Relaxed surfaces of NaTa2N3 (P-3m1)

Miller indices refer to the conventional cell with roughly a = 3.1 Å, c = 8.2 Å. A slab's termination, or an adsorbate's site, needn't be the most stable one. Unless it was free, the lattice is the bulk crystal's, which may come from another functional.

A (0001) slab (12 N, 4 Na and 8 Ta atoms), relaxed in r2SCAN with the first 10 atoms held:
24
Lattice="3.1315 0 0 0 5.4239 0 0 0 31.1281" pbc="T T F"
Ta 0 1.808 12.783
Ta 1.566 4.52 12.783
N 1.566 0.904 13.842
N 0 3.616 13.842
Na 0 0 15.564
Na 1.566 2.712 15.564
N 0 1.808 17.286
N 1.566 4.52 17.286
Ta 1.566 0.904 18.346
Ta 0 3.616 18.346
Na 0 0.037 7.605
N 0 1.779 9.205
N 1.566 4.528 9.177
Ta 0 3.559 10.135
Ta 1.566 0.928 10.289
N 1.566 2.756 11.499
N 0 5.378 11.505
N 1.566 2.758 19.623
N 0 5.38 19.629
Ta 0 1.784 20.839
Ta 1.566 4.577 20.993
N 1.566 0.933 21.923
N 0 3.608 21.951
Na 1.566 2.675 23.523

A (0001) slab (6 N, 2 Na and 4 Ta atoms), relaxed in r2SCAN with the first 4 atoms held:
12
Lattice="3.1315 0 0 -1.5658 2.712 0 0 0 29.4065" pbc="T T F"
Ta 0 1.808 12.783
N 1.566 0.904 13.842
Na 0 0 15.564
N 0 1.808 17.286
Na 0 0 7.531
N 0 1.808 9.155
Ta 1.566 0.904 10.251
N 0 0 11.52
Ta 1.566 0.904 18.344
N 0 0 19.65
Ta 0 1.808 21.004
N 1.566 0.904 21.877

A (01-12) slab (15 N, 5 Na and 10 Ta atoms), relaxed in r2SCAN with the first 6 atoms held:
30
Lattice="3.1315 0 0 0 9.76 0 0 0 24.3289" pbc="T T F"
N 1.566 4.948 11.959
Ta 0 6.331 12.122
Na 0 3.014 12.164
N 1.566 7.894 12.164
Ta 0 9.457 12.207
N 1.566 1.081 12.37
Na 0 0.016 7.354
N 1.566 2.056 7.444
N 1.566 4.869 7.426
Ta 0 3.244 7.694
N 1.566 7.854 7.761
Ta 0 6.349 7.892
N 0 3.432 9.636
Ta 1.566 4.945 9.764
Ta 1.566 7.963 9.758
Na 1.566 1.512 9.918
N 0 6.495 10.022
N 0 9.325 10.135
N 0 6.463 14.194
N 0 9.293 14.307
Na 1.566 4.517 14.411
Ta 1.566 1.083 14.565
Ta 1.566 7.826 14.571
N 0 2.596 14.693
Ta 0 9.44 16.437
Ta 0 2.784 16.635
N 1.566 7.934 16.568
N 1.566 1.16 16.903
N 1.566 3.973 16.885
Na 0 6.012 16.975

A (01-13) slab (36 N, 12 Na and 24 Ta atoms), relaxed in r2SCAN with the first 26 atoms held:
72
Lattice="6.263 0 0 -1.5658 11.4905 0 0 0 26.3904" pbc="T T F"
Na 0 3.84 11.28
Na 3.132 3.84 11.28
N 1.566 1.985 11.861
N 4.697 1.985 11.861
Ta 0 0.596 11.973
Ta 3.132 0.596 11.973
N 0 10.546 12.238
N 3.132 10.546 12.238
Ta 1.566 9.005 12.502
Ta 4.697 9.005 12.502
N 0 7.616 12.615
N 3.132 7.616 12.615
Na 1.566 5.761 13.195
Na 4.697 5.761 13.195
N 0 3.905 13.776
N 3.132 3.905 13.776
Ta 1.566 2.516 13.888
Ta 4.697 2.516 13.888
N 0 0.976 14.153
N 3.132 0.976 14.153
Ta 0 10.925 14.418
Ta 3.132 10.925 14.418
N 1.566 9.537 14.53
N 4.697 9.537 14.53
Na 0 7.681 15.11
Na 3.132 7.681 15.11
Na 4.658 11.107 7.264
N 3.16 9.507 7.924
N 0.017 9.57 8.028
N 3.112 6.595 8.182
N 0.031 6.697 8.343
Ta 1.682 8.244 8.346
Ta 4.668 8.15 8.4
N -0.031 3.903 8.719
N 3.092 3.865 8.817
Ta 1.521 5.15 8.804
Ta 4.621 5.068 8.792
Na 4.665 1.917 9.316
Na 1.571 2.006 9.301
N 0.048 0.12 9.847
Ta 0.027 10.304 9.843
N 3.139 0.067 9.969
Ta 3.191 10.072 10.082
N 1.453 8.63 10.34
N 4.848 8.76 10.395
Ta 3.19 7.178 10.478
Ta -0.144 7.084 10.623
N 4.707 5.577 10.696
N 1.521 5.691 10.663
N 4.742 5.83 15.728
N 1.556 5.945 15.695
Ta 0.144 4.437 15.767
Ta 3.073 4.344 15.912
N 1.415 2.761 15.995
N 4.81 2.892 16.05
Ta 3.072 1.449 16.308
N 3.124 11.455 16.421
Ta -0.027 1.218 16.547
N -0.048 11.401 16.544
Na 4.692 9.516 17.09
Na 1.598 9.605 17.074
Ta 4.742 6.371 17.586
Ta 1.642 6.453 17.599
N 3.171 7.656 17.573
N 0.031 7.618 17.672
Ta 4.581 3.277 18.045
Ta 1.595 3.371 17.991
N -0.031 4.824 18.047
N 3.151 4.926 18.208
N -0.017 1.951 18.363
N 3.103 2.014 18.467
Na 1.605 0.414 19.126
